Relaxed structures from a DFT study of Ru(cyclo[C(CHCH3)CHCHCHCHCH])(chd) adsorbed on Ru(0001)

They can include metastable forms and reference structures, such as a clean host or a free molecule. Learned potentials proposed many of the starting structures, and made any amorphous part.

A slab (C14H17Ru101), relaxed in rev-vdW-DF2 with the first 50 atoms held:
132
Lattice="13.5531 0 0 -6.7765 11.7373 0 0 0 25" pbc="T T F"
Ru 0 1.565 6
Ru 2.711 1.565 6
Ru 5.421 1.565 6
Ru 8.132 1.565 6
Ru 10.842 1.565 6
Ru -1.355 3.912 6
Ru 1.355 3.912 6
Ru 4.066 3.912 6
Ru 6.777 3.912 6
Ru 9.487 3.912 6
Ru -2.711 6.26 6
Ru 0 6.26 6
Ru 2.711 6.26 6
Ru 5.421 6.26 6
Ru 8.132 6.26 6
Ru -4.066 8.607 6
Ru -1.355 8.607 6
Ru 1.355 8.607 6
Ru 4.066 8.607 6
Ru 6.776 8.607 6
Ru -5.421 10.955 6
Ru -2.711 10.955 6
Ru 0 10.955 6
Ru 2.711 10.955 6
Ru 5.421 10.955 6
Ru 1.355 0.782 8.138
Ru 4.066 0.782 8.138
Ru 6.777 0.782 8.138
Ru 9.487 0.782 8.138
Ru 12.198 0.782 8.138
Ru 0 3.13 8.138
Ru 2.711 3.13 8.138
Ru 5.421 3.13 8.138
Ru 8.132 3.13 8.138
Ru 10.843 3.13 8.138
Ru -1.355 5.477 8.138
Ru 1.355 5.477 8.138
Ru 4.066 5.477 8.138
Ru 6.777 5.477 8.138
Ru 9.487 5.477 8.138
Ru -2.711 7.825 8.138
Ru 0 7.825 8.138
Ru 2.711 7.825 8.138
Ru 5.421 7.825 8.138
Ru 8.132 7.825 8.138
Ru -4.066 10.172 8.138
Ru -1.355 10.172 8.138
Ru 1.355 10.172 8.138
Ru 4.066 10.172 8.138
Ru 6.777 10.172 8.138
Ru 10.852 1.585 10.235
Ru 1.352 8.583 10.25
Ru 0.008 1.565 10.274
Ru 2.706 1.567 10.271
Ru 5.424 1.57 10.259
Ru 8.142 1.56 10.28
Ru -1.358 3.916 10.27
Ru 1.353 3.916 10.28
Ru 4.082 3.913 10.285
Ru 6.776 3.913 10.279
Ru 9.493 3.92 10.275
Ru -2.716 6.257 10.276
Ru -0.007 6.26 10.259
Ru 2.712 6.272 10.271
Ru 5.421 6.267 10.283
Ru 8.131 6.261 10.277
Ru -4.07 8.608 10.277
Ru -1.362 8.603 10.274
Ru 4.049 8.619 10.275
Ru 6.771 8.608 10.278
Ru 5.398 10.949 10.282
Ru -5.42 10.955 10.271
Ru -2.718 10.952 10.275
Ru -0.001 10.964 10.287
Ru 2.712 10.952 10.256
Ru 1.355 0.79 12.336
Ru 12.206 0.821 12.314
Ru 9.546 0.868 12.339
Ru 0.002 3.124 12.337
Ru 2.671 3.15 12.325
Ru 10.852 3.133 12.333
Ru 8.156 3.151 12.342
Ru -1.363 5.47 12.337
Ru 1.342 5.454 12.323
Ru 4.057 5.46 12.334
Ru 6.784 5.5 12.337
Ru 9.483 5.481 12.343
Ru -2.723 7.821 12.341
Ru -0.031 7.83 12.322
Ru 8.136 7.819 12.339
Ru -1.379 10.109 12.327
Ru 1.264 10.107 12.324
Ru -4.068 10.159 12.34
Ru 6.829 10.211 12.322
Ru 4.038 0.768 12.353
Ru 5.437 3.144 12.404
Ru 5.444 7.827 12.365
Ru 6.779 0.706 12.472
Ru 2.647 7.781 12.479
Ru 4.111 10.212 12.48
H 4.279 0.917 14.248
C 5.327 1.41 14.195
C 4.423 9.009 14.301
Ru 1.927 11.486 14.337
H 5.255 8.244 14.381
H 8.201 2.745 14.479
C 5.333 2.827 14.549
H 3.711 6.499 14.649
C 2.801 7.124 14.583
C 3.078 8.534 14.632
C 4.79 10.374 14.592
C 6.351 0.493 14.71
H 5.864 10.605 14.659
H 4.332 3.208 14.797
H 1.455 5.476 14.98
H -0.815 11.233 14.951
H 0.684 7.065 15.127
C 1.622 6.519 15.307
C 2.197 9.5 15.318
C 7.697 2.488 15.449
H 6.598 4.36 15.419
C 3.91 11.199 15.422
C 7.461 0.985 15.53
C 6.39 3.284 15.542
H 1.246 9.099 15.678
H 11.112 0.38 15.834
C 2.779 10.603 16.045
H 8.412 2.815 16.219
H 1.806 6.494 16.398
H 7.453 0.616 16.569
H 5.973 3.155 16.562
H 2.37 10.969 16.989

A slab (C14H17Ru101), relaxed in rev-vdW-DF2 with the first 50 atoms held:
132
Lattice="13.5531 0 0 -6.7765 11.7373 0 0 0 25" pbc="T T F"
Ru 0 1.565 6
Ru 2.711 1.565 6
Ru 5.421 1.565 6
Ru 8.132 1.565 6
Ru 10.842 1.565 6
Ru -1.355 3.912 6
Ru 1.355 3.912 6
Ru 4.066 3.912 6
Ru 6.777 3.912 6
Ru 9.487 3.912 6
Ru -2.711 6.26 6
Ru 0 6.26 6
Ru 2.711 6.26 6
Ru 5.421 6.26 6
Ru 8.132 6.26 6
Ru -4.066 8.607 6
Ru -1.355 8.607 6
Ru 1.355 8.607 6
Ru 4.066 8.607 6
Ru 6.776 8.607 6
Ru -5.421 10.955 6
Ru -2.711 10.955 6
Ru 0 10.955 6
Ru 2.711 10.955 6
Ru 5.421 10.955 6
Ru 1.355 0.782 8.138
Ru 4.066 0.782 8.138
Ru 6.777 0.782 8.138
Ru 9.487 0.782 8.138
Ru 12.198 0.782 8.138
Ru 0 3.13 8.138
Ru 2.711 3.13 8.138
Ru 5.421 3.13 8.138
Ru 8.132 3.13 8.138
Ru 10.843 3.13 8.138
Ru -1.355 5.477 8.138
Ru 1.355 5.477 8.138
Ru 4.066 5.477 8.138
Ru 6.777 5.477 8.138
Ru 9.487 5.477 8.138
Ru -2.711 7.825 8.138
Ru 0 7.825 8.138
Ru 2.711 7.825 8.138
Ru 5.421 7.825 8.138
Ru 8.132 7.825 8.138
Ru -4.066 10.172 8.138
Ru -1.355 10.172 8.138
Ru 1.355 10.172 8.138
Ru 4.066 10.172 8.138
Ru 6.777 10.172 8.138
Ru 1.36 3.916 10.239
Ru 6.777 8.597 10.25
Ru -0.006 1.554 10.266
Ru 2.719 1.562 10.259
Ru 5.425 1.565 10.271
Ru 8.132 1.558 10.277
Ru 10.837 1.564 10.279
Ru -1.369 3.933 10.257
Ru 4.08 3.923 10.26
Ru 6.78 3.908 10.277
Ru 9.48 3.917 10.274
Ru -2.708 6.266 10.282
Ru -0.004 6.261 10.272
Ru 2.713 6.259 10.271
Ru 5.425 6.264 10.284
Ru 8.134 6.256 10.283
Ru -4.065 8.62 10.29
Ru -1.359 8.607 10.278
Ru 1.353 8.61 10.277
Ru 4.064 8.604 10.273
Ru -5.42 10.956 10.268
Ru -2.722 10.954 10.296
Ru 0.002 10.956 10.277
Ru 2.704 10.956 10.276
Ru 5.422 10.957 10.273
Ru 4.1 0.764 12.339
Ru 6.774 0.78 12.344
Ru 9.494 0.778 12.345
Ru -0.057 3.103 12.301
Ru 5.462 3.127 12.329
Ru 8.127 3.12 12.341
Ru 10.796 3.113 12.328
Ru 4.117 5.498 12.334
Ru 6.782 5.475 12.346
Ru 9.466 5.488 12.337
Ru 2.72 7.839 12.336
Ru 5.426 7.838 12.331
Ru 8.131 7.805 12.336
Ru -2.721 7.852 12.346
Ru -0.004 7.858 12.336
Ru -1.354 10.166 12.35
Ru 1.353 10.164 12.348
Ru 4.05 10.16 12.337
Ru 6.758 10.151 12.347
Ru 12.191 0.722 12.362
Ru 1.346 0.869 12.437
Ru 2.772 3.137 12.361
Ru -1.37 5.471 12.414
Ru 1.363 5.47 12.356
Ru -4.061 10.183 12.391
C 1.216 1.974 14.427
C 0.006 2.846 14.437
C 2.505 2.693 14.501
C 2.552 4.118 14.495
C 0.063 4.292 14.464
C 1.362 4.958 14.464
Ru -5.981 11.227 14.467
C -1.15 5.108 14.577
H 10.829 3.571 14.733
H -0.905 2.373 14.813
H 3.487 4.593 14.813
H 3.368 2.145 14.889
H 1.421 5.917 14.993
H -0.926 6.113 14.966
C -2.367 4.496 15.239
H 10.339 5.199 15.225
H 8.128 8.489 15.153
H 1.161 1.192 15.269
H 5.678 9.216 15.275
C 7.839 9.427 15.636
C 6.472 9.828 15.71
H -3.715 10.215 15.841
C -4.767 10.403 16.079
H 5.26 11.569 16.086
C 6.263 11.146 16.216
H -2.162 4.219 16.292
H 2.407 0.353 17.348
C -5.03 11.208 17.337
C -6.513 11.633 17.426
H 0.175 0.991 17.498
H -4.74 10.607 18.218
H 6.572 11.231 18.343

A slab (C14H17Ru101), relaxed in rev-vdW-DF2 with the first 50 atoms held:
132
Lattice="13.5531 0 0 -6.7765 11.7373 0 0 0 25" pbc="T T F"
Ru 0 1.565 6
Ru 2.711 1.565 6
Ru 5.421 1.565 6
Ru 8.132 1.565 6
Ru 10.842 1.565 6
Ru -1.355 3.912 6
Ru 1.355 3.912 6
Ru 4.066 3.912 6
Ru 6.777 3.912 6
Ru 9.487 3.912 6
Ru -2.711 6.26 6
Ru 0 6.26 6
Ru 2.711 6.26 6
Ru 5.421 6.26 6
Ru 8.132 6.26 6
Ru -4.066 8.607 6
Ru -1.355 8.607 6
Ru 1.355 8.607 6
Ru 4.066 8.607 6
Ru 6.776 8.607 6
Ru -5.421 10.955 6
Ru -2.711 10.955 6
Ru 0 10.955 6
Ru 2.711 10.955 6
Ru 5.421 10.955 6
Ru 1.355 0.782 8.138
Ru 4.066 0.782 8.138
Ru 6.777 0.782 8.138
Ru 9.487 0.782 8.138
Ru 12.198 0.782 8.138
Ru 0 3.13 8.138
Ru 2.711 3.13 8.138
Ru 5.421 3.13 8.138
Ru 8.132 3.13 8.138
Ru 10.843 3.13 8.138
Ru -1.355 5.477 8.138
Ru 1.355 5.477 8.138
Ru 4.066 5.477 8.138
Ru 6.777 5.477 8.138
Ru 9.487 5.477 8.138
Ru -2.711 7.825 8.138
Ru 0 7.825 8.138
Ru 2.711 7.825 8.138
Ru 5.421 7.825 8.138
Ru 8.132 7.825 8.138
Ru -4.066 10.172 8.138
Ru -1.355 10.172 8.138
Ru 1.355 10.172 8.138
Ru 4.066 10.172 8.138
Ru 6.777 10.172 8.138
Ru 5.418 1.575 10.25
Ru 9.484 3.914 10.245
Ru 0.006 10.94 10.239
Ru -0.004 1.563 10.264
Ru 2.717 1.574 10.264
Ru 8.128 1.566 10.29
Ru 10.837 1.566 10.275
Ru -1.367 3.898 10.28
Ru 1.368 3.909 10.287
Ru 4.063 3.915 10.265
Ru 6.787 3.906 10.297
Ru -2.708 6.268 10.267
Ru 0.005 6.262 10.28
Ru 2.713 6.262 10.268
Ru 5.418 6.262 10.28
Ru 8.129 6.269 10.274
Ru -4.067 8.61 10.276
Ru -1.359 8.604 10.281
Ru 1.361 8.608 10.274
Ru 4.066 8.612 10.276
Ru 6.779 8.609 10.275
Ru 2.709 10.95 10.28
Ru -5.422 10.953 10.273
Ru -2.706 10.963 10.273
Ru 5.419 10.953 10.277
Ru 6.783 0.737 12.342
Ru 1.317 0.755 12.316
Ru 9.491 0.753 12.35
Ru 12.215 0.763 12.333
Ru -0.005 3.133 12.32
Ru -1.302 5.505 12.318
Ru 1.349 5.496 12.331
Ru 4.076 5.496 12.329
Ru 6.739 5.524 12.332
Ru 9.493 5.518 12.35
Ru -2.704 7.832 12.34
Ru 0.003 7.834 12.343
Ru 2.715 7.825 12.341
Ru 5.423 7.825 12.342
Ru 8.128 7.837 12.342
Ru -4.07 10.145 12.329
Ru -1.332 10.154 12.32
Ru 1.356 10.161 12.339
Ru 4.068 10.174 12.341
Ru 6.77 10.175 12.344
Ru 4.051 0.772 12.374
Ru 2.689 3.127 12.423
Ru 10.871 3.128 12.398
Ru 5.464 3.166 12.365
Ru 8.089 3.162 12.472
C 9.658 4.09 14.154
H 9.702 5.255 14.209
C 3.946 0.832 14.539
H 9.629 0.962 14.526
Ru 6.751 1.968 14.51
C 10.939 3.489 14.52
C 3.739 2.269 14.617
C 2.434 2.881 14.59
H 1.628 2.134 14.702
H -1.822 4.23 14.703
H 3.082 0.209 14.82
C 8.404 3.612 14.789
H -1.293 11.05 14.976
C 5.248 0.375 15.102
C 4.913 3.016 15.132
H 4.869 4.107 15.092
H 7.778 4.446 15.129
H 2.853 4.962 15.142
H 1.144 4.512 15.175
H 11.823 1.687 15.333
C 2.16 4.142 15.386
C 9.662 1.528 15.493
C 10.956 2.347 15.516
C 8.455 2.428 15.64
C 5.81 1.04 16.236
H 9.668 0.749 16.27
C 5.604 2.444 16.267
H 11.09 2.775 16.531
H 2.233 3.944 16.472
H 8.173 2.593 16.688
H 6.424 0.529 16.98
H 6.035 3.079 17.043

A slab (C14H17Ru101), relaxed in rev-vdW-DF2 with the first 50 atoms held:
132
Lattice="13.5531 0 0 -6.7765 11.7373 0 0 0 25" pbc="T T F"
Ru 0 1.565 6
Ru 2.711 1.565 6
Ru 5.421 1.565 6
Ru 8.132 1.565 6
Ru 10.842 1.565 6
Ru -1.355 3.912 6
Ru 1.355 3.912 6
Ru 4.066 3.912 6
Ru 6.777 3.912 6
Ru 9.487 3.912 6
Ru -2.711 6.26 6
Ru 0 6.26 6
Ru 2.711 6.26 6
Ru 5.421 6.26 6
Ru 8.132 6.26 6
Ru -4.066 8.607 6
Ru -1.355 8.607 6
Ru 1.355 8.607 6
Ru 4.066 8.607 6
Ru 6.776 8.607 6
Ru -5.421 10.955 6
Ru -2.711 10.955 6
Ru 0 10.955 6
Ru 2.711 10.955 6
Ru 5.421 10.955 6
Ru 1.355 0.782 8.138
Ru 4.066 0.782 8.138
Ru 6.777 0.782 8.138
Ru 9.487 0.782 8.138
Ru 12.198 0.782 8.138
Ru 0 3.13 8.138
Ru 2.711 3.13 8.138
Ru 5.421 3.13 8.138
Ru 8.132 3.13 8.138
Ru 10.843 3.13 8.138
Ru -1.355 5.477 8.138
Ru 1.355 5.477 8.138
Ru 4.066 5.477 8.138
Ru 6.777 5.477 8.138
Ru 9.487 5.477 8.138
Ru -2.711 7.825 8.138
Ru 0 7.825 8.138
Ru 2.711 7.825 8.138
Ru 5.421 7.825 8.138
Ru 8.132 7.825 8.138
Ru -4.066 10.172 8.138
Ru -1.355 10.172 8.138
Ru 1.355 10.172 8.138
Ru 4.066 10.172 8.138
Ru 6.777 10.172 8.138
Ru 0.003 1.585 10.281
Ru 2.713 1.555 10.263
Ru 5.42 1.564 10.271
Ru 8.132 1.564 10.269
Ru 10.848 1.553 10.261
Ru -1.344 3.908 10.281
Ru 1.352 3.91 10.275
Ru 4.066 3.915 10.28
Ru 6.778 3.909 10.278
Ru 9.485 3.915 10.257
Ru 5.417 6.25 10.27
Ru -2.722 6.271 10.253
Ru -0.001 6.27 10.251
Ru 2.716 6.255 10.264
Ru 8.132 6.26 10.268
Ru -4.064 8.612 10.277
Ru -1.352 8.61 10.271
Ru 1.352 8.614 10.277
Ru 4.073 8.611 10.274
Ru 6.792 8.618 10.274
Ru 2.711 10.947 10.275
Ru 5.428 10.946 10.281
Ru -5.425 10.953 10.281
Ru -2.704 10.958 10.272
Ru 0.001 10.955 10.279
Ru 9.472 0.726 12.321
Ru 12.2 0.734 12.332
Ru 1.354 0.769 12.339
Ru 4.064 0.784 12.338
Ru 6.784 0.783 12.34
Ru 5.442 3.107 12.345
Ru 8.106 3.111 12.329
Ru 1.342 5.548 12.339
Ru 6.798 5.451 12.322
Ru 0.017 7.834 12.321
Ru 5.486 7.828 12.349
Ru 8.163 7.838 12.328
Ru -2.709 7.871 12.333
Ru -4.059 10.183 12.34
Ru -1.35 10.164 12.341
Ru 1.347 10.179 12.34
Ru 4.072 10.198 12.335
Ru 6.801 10.179 12.342
Ru 2.799 3.053 12.394
Ru 10.822 3.054 12.37
Ru -1.34 5.523 12.366
Ru 9.493 5.465 12.385
Ru 2.689 7.84 12.362
Ru -0.029 3.15 12.464
Ru 4.101 5.539 12.48
Ru 1.875 4.067 14.308
C 4.917 6.5 14.274
C 3.472 6.606 14.327
H 5.416 7.541 14.268
H 3.066 7.676 14.292
C 11.442 2.879 14.499
C 10.131 3.459 14.48
C -0.892 3.696 14.542
C 9.92 4.906 14.484
C -1.132 5.153 14.516
C -2.442 5.723 14.5
H 11.535 1.841 14.839
H 9.293 2.826 14.794
H 4.928 3.653 14.751
H -2.543 6.77 14.805
H -0.33 5.792 14.895
H 9.04 5.286 15.012
H 6.624 5.355 14.998
H 0.355 2.112 15.288
C 5.599 5.625 15.319
C 2.717 5.769 15.268
C 0.279 3.212 15.352
C 4.801 4.346 15.615
H 1.855 6.251 15.75
C 3.333 4.634 15.874
H 5.701 6.222 16.247
H 5.239 3.827 16.482
C 0.249 3.655 16.818
H 2.941 4.304 16.84
H 0.333 4.746 16.939
H -0.712 3.355 17.278
H 1.056 3.179 17.393

A slab (C14H17Ru101), relaxed in rev-vdW-DF2 with the first 50 atoms held:
132
Lattice="13.5531 0 0 -6.7765 11.7373 0 0 0 25" pbc="T T F"
Ru 0 1.565 6
Ru 2.711 1.565 6
Ru 5.421 1.565 6
Ru 8.132 1.565 6
Ru 10.842 1.565 6
Ru -1.355 3.912 6
Ru 1.355 3.912 6
Ru 4.066 3.912 6
Ru 6.777 3.912 6
Ru 9.487 3.912 6
Ru -2.711 6.26 6
Ru 0 6.26 6
Ru 2.711 6.26 6
Ru 5.421 6.26 6
Ru 8.132 6.26 6
Ru -4.066 8.607 6
Ru -1.355 8.607 6
Ru 1.355 8.607 6
Ru 4.066 8.607 6
Ru 6.776 8.607 6
Ru -5.421 10.955 6
Ru -2.711 10.955 6
Ru 0 10.955 6
Ru 2.711 10.955 6
Ru 5.421 10.955 6
Ru 1.355 0.782 8.138
Ru 4.066 0.782 8.138
Ru 6.777 0.782 8.138
Ru 9.487 0.782 8.138
Ru 12.198 0.782 8.138
Ru 0 3.13 8.138
Ru 2.711 3.13 8.138
Ru 5.421 3.13 8.138
Ru 8.132 3.13 8.138
Ru 10.843 3.13 8.138
Ru -1.355 5.477 8.138
Ru 1.355 5.477 8.138
Ru 4.066 5.477 8.138
Ru 6.777 5.477 8.138
Ru 9.487 5.477 8.138
Ru -2.711 7.825 8.138
Ru 0 7.825 8.138
Ru 2.711 7.825 8.138
Ru 5.421 7.825 8.138
Ru 8.132 7.825 8.138
Ru -4.066 10.172 8.138
Ru -1.355 10.172 8.138
Ru 1.355 10.172 8.138
Ru 4.066 10.172 8.138
Ru 6.777 10.172 8.138
Ru 5.425 1.57 10.25
Ru -0.005 1.549 10.273
Ru 2.702 1.576 10.267
Ru 8.14 1.571 10.262
Ru 10.849 1.568 10.277
Ru -1.356 3.92 10.277
Ru 1.352 3.919 10.277
Ru 4.067 3.914 10.256
Ru 6.773 3.907 10.271
Ru 9.49 3.914 10.277
Ru -2.715 6.271 10.292
Ru 0.005 6.272 10.272
Ru 2.708 6.259 10.278
Ru 5.424 6.26 10.279
Ru 8.126 6.258 10.277
Ru -4.081 8.611 10.26
Ru -1.356 8.61 10.285
Ru 1.372 8.614 10.254
Ru 4.07 8.604 10.275
Ru 6.769 8.606 10.268
Ru -2.694 10.943 10.285
Ru -0.012 10.944 10.283
Ru -5.425 10.964 10.266
Ru 2.712 10.961 10.264
Ru 5.419 10.953 10.275
Ru 1.314 0.772 12.322
Ru 9.533 0.777 12.326
Ru 12.19 0.77 12.341
Ru 2.704 3.113 12.313
Ru 8.174 3.14 12.329
Ru 10.811 3.106 12.329
Ru 4.096 5.494 12.327
Ru 6.777 5.483 12.339
Ru 9.45 5.467 12.342
Ru 2.714 7.835 12.335
Ru 5.421 7.817 12.345
Ru 8.126 7.818 12.34
Ru -4.117 10.161 12.319
Ru 1.404 10.167 12.322
Ru 4.064 10.167 12.337
Ru 6.779 10.168 12.337
Ru 4.009 0.78 12.363
Ru 6.838 0.785 12.379
Ru 0.004 3.094 12.352
Ru 5.431 3.127 12.381
Ru -1.369 5.467 12.419
Ru 1.395 5.467 12.398
Ru -2.858 7.784 12.396
Ru 0.127 7.806 12.379
Ru -1.359 10.246 12.448
Ru -1.366 8.062 14.198
H 0.036 3.364 14.309
C 0.077 4.506 14.279
C 6.609 0.24 14.516
C 4.129 0.38 14.505
C 6.684 1.667 14.501
C 4.224 1.81 14.47
C 5.495 2.512 14.483
C -1.453 11.265 14.527
C 1.372 5.095 14.553
C -1.164 5.154 14.624
H 2.153 4.346 14.745
H 7.624 2.128 14.823
H 3.332 2.368 14.779
H -2.027 4.495 14.786
H 1.638 7.236 14.89
H 0.707 11.424 14.875
H -3.587 11.697 14.864
H 5.544 3.46 15.03
C -1.521 9.924 15.166
C -1.106 6.386 15.429
C 1.447 6.316 15.471
H -3.679 9.669 15.512
H -0.56 9.737 15.698
H -2.032 6.501 16.027
H 2.309 6.199 16.15
C -2.73 9.661 16.069
C 0.159 6.503 16.282
H -2.661 8.688 16.578
H 0.191 7.465 16.82
H -2.789 10.432 16.861
H 0.105 5.714 17.061
